Relaxed structures from a DFT study of these cases:
- tetrakis(dimethylamido)hafnium adsorbed on a full inhibitor layer of acetylacetone (enol) (bound by Hacac → C5H7O2* + H*; 2.6 per nm²) on bare C54-TiSi2(001)
- the reaction Hf(NMe2)4 → C8H23HfN4* + H* (by C-H scission; Hf(NMe2)4 = tetrakis(dimethylamido)hafnium) at a full inhibitor layer of acetylacetone (enol) (bound by Hacac → C5H7O2* + H*; 2.6 per nm²) on bare C54-TiSi2(001)
- the reaction [C5H7O2]* + Hf(NMe2)4 → NMe2* + [C5H7O2]Hf(NMe2)3* (Hf(NMe2)4 = tetrakis(dimethylamido)hafnium) at a full inhibitor layer of acetylacetone (enol) (bound by Hacac → C5H7O2* + H*; 2.6 per nm²) on bare C54-TiSi2(001)
- the reaction Hf(NMe2)4 → Hf(NMe2)3* + NMe2* (Hf(NMe2)4 = tetrakis(dimethylamido)hafnium) at a full inhibitor layer of acetylacetone (enol) (bound by Hacac → C5H7O2* + H*; 2.6 per nm²) on bare C54-TiSi2(001)
- tetrakis(dimethylamido)hafnium adsorbed on a full inhibitor layer of acetylacetone (enol) (bound by Hacac → C5H7O2* + H*; 2.6 per nm²), less one molecule per cell, on bare C54-TiSi2(001)

They can include metastable forms and reference structures, such as a clean host or a free molecule. Learned potentials proposed many of the starting structures, and made any amorphous part.

A slab (C23H48HfN4O6Si64Ti32), relaxed in r2SCAN+rVV10 with the first 48 atoms held:
178
Lattice="12.5473 0 0 -1.763 12.492 0 0 0 27.5" pbc="T T F"
Si 4.962 0.254 6
Ti 2.242 0.781 6
Si 12.07 1.307 6
Si 9.447 1.816 6
Ti 6.727 2.342 6
Si 4.008 2.869 6
Si 1.384 3.377 6
Ti 11.212 3.904 6
Si 8.493 4.43 6
Si 5.869 4.939 6
Ti 3.15 5.465 6
Si 0.43 5.992 6
Si 10.354 6.5 6
Ti 7.634 7.027 6
Si 4.915 7.553 6
Si 2.292 8.062 6
Ti -0.428 8.588 6
Si 9.4 9.115 6
Si 6.776 9.623 6
Ti 4.057 10.15 6
Si 1.338 10.676 6
Si -1.286 11.184 6
Ti 8.542 11.711 6
Si 5.822 12.238 6
Ti 0 0 8.127
Si 9.828 0.527 8.127
Si 7.204 1.035 8.127
Ti 4.485 1.562 8.127
Si 1.765 2.088 8.127
Si 11.689 2.596 8.127
Ti 8.97 3.123 8.127
Si 6.25 3.65 8.127
Si 3.627 4.158 8.127
Ti 0.907 4.684 8.127
Si 10.735 5.211 8.127
Si 8.112 5.719 8.127
Ti 5.392 6.246 8.127
Si 2.673 6.773 8.127
Si 0.049 7.281 8.127
Ti 9.877 7.808 8.127
Si 7.158 8.334 8.127
Si 4.534 8.842 8.127
Ti 1.815 9.369 8.127
Si -0.905 9.896 8.127
Si 9.019 10.404 8.127
Ti 6.299 10.931 8.127
Si 3.58 11.457 8.127
Si 0.956 11.965 8.127
Si 3.599 0.478 10.234
Si 5.373 2.676 10.232
Si 0.024 3.58 10.237
Si 1.796 5.771 10.216
Ti 3.587 7.812 10.22
Si 10.741 8.959 10.241
Si 5.414 9.803 10.232
Ti 6.278 0.01 10.312
Si 0.913 1.022 10.294
Ti 10.746 1.545 10.285
Si 8.053 2.099 10.292
Ti 2.696 3.131 10.313
Si 9.883 4.17 10.285
Ti 7.173 4.702 10.281
Si 4.458 5.262 10.34
Ti 11.651 6.257 10.316
Si 8.928 6.791 10.337
Si 6.325 7.297 10.312
Si 0.871 8.338 10.282
Ti 8.081 9.37 10.298
Si 2.775 10.378 10.289
Ti 0.033 10.931 10.336
Si 9.841 11.457 10.31
Si 7.236 11.941 10.331
Si -0.274 4.769 12.248
Si 11.228 7.831 12.237
Si 5.009 10.973 12.224
Si 5.767 1.53 12.256
Si 3.198 1.613 12.265
Si 10.361 2.946 12.336
Si 2.277 4.678 12.251
Si 7.755 3.372 12.351
Si 4.076 6.629 12.411
Si 3.073 9.058 12.364
Si -0.528 12.322 12.37
Si 11.135 0.273 12.462
Ti 0.567 2.364 12.533
Ti 9.591 5.493 12.539
Si 6.797 5.938 12.471
Ti 1.294 7.025 12.5
Si 8.542 8.085 12.497
Si 0.544 9.636 12.535
Si 7.606 10.636 12.455
Ti 2.406 11.748 12.49
Ti 8.476 0.826 12.561
Ti 4.879 3.92 12.554
Ti 5.866 8.599 12.642
Ti 10.188 10.16 12.667
H 10.128 0.745 13.661
H 6.241 5.058 13.669
H 0.48 10.073 13.983
O 7.408 0.548 14.308
O 10.489 5.647 14.299
O 1.166 2.564 14.38
O 4.07 3.703 14.361
O 0.79 6.841 14.354
O 2.821 11.871 14.366
N 5.864 8.743 14.806
N 10.18 9.995 14.816
H 3.855 9.432 14.948
H 10.566 7.91 14.988
H 5.076 10.713 15.016
H 6.248 6.681 15.11
H -0.552 8.943 15.135
H 10.216 12.097 15.127
H 7.133 3.188 15.178
H 4.556 7.142 15.245
Hf 7.941 9.623 15.221
C 6.878 1.107 15.324
C 4.855 9.69 15.322
H -0.782 11.287 15.348
H 10.307 3.228 15.398
C 10.984 5.203 15.4
H 8.337 6.596 15.428
C 10.932 8.856 15.381
C 5.582 7.464 15.465
C 10.684 11.191 15.506
H 10.137 0.428 15.636
H 8.583 2.311 15.606
C 1.448 2.649 15.623
C 3.777 3.729 15.598
C 0.654 6.45 15.561
C 2.925 12.337 15.555
C 7.518 2.364 15.795
C 5.722 0.661 15.998
C 10.196 4.113 16.038
H 9.137 4.369 16.031
H 5.647 4.701 15.99
C -0.387 5.637 16.021
H 2.645 0.012 16.062
H 12.007 2.027 16.089
H 2.705 6.613 16.067
C 2.604 3.212 16.174
H 4.811 9.65 16.417
H 1.587 10.943 16.448
C 4.776 4.354 16.54
C 1.738 6.888 16.497
C 8.48 6.859 16.48
H 10.838 8.839 16.474
N 7.559 11.169 16.488
C 1.778 12.019 16.462
C 9.794 0.041 16.596
C 0.437 2.054 16.565
H 5.698 7.55 16.556
H 1.73 7.98 16.573
H 10.507 11.126 16.591
N 8.333 8.276 16.707
H 0.717 1.022 16.8
H 7.318 2.591 16.843
H 9.491 6.539 16.762
H 8.989 0.692 16.948
H 5.565 1.105 16.974
H 10.521 3.868 17.048
H -0.251 5.26 17.027
H 4.33 5.202 17.067
H 7.766 6.268 17.08
H 10.616 0.127 17.324
H 2.595 3.257 17.258
H 5.091 3.633 17.298
H 0.381 2.603 17.506
H 1.636 6.455 17.491
H 1.944 12.356 17.484
C 6.699 10.894 17.635
H 5.771 11.479 17.576
H 6.434 9.838 17.699
C 8.737 8.582 18.065
H 8.81 9.656 18.228
H 9.722 8.143 18.284
H 7.206 11.163 18.573
H 8.033 8.165 18.803
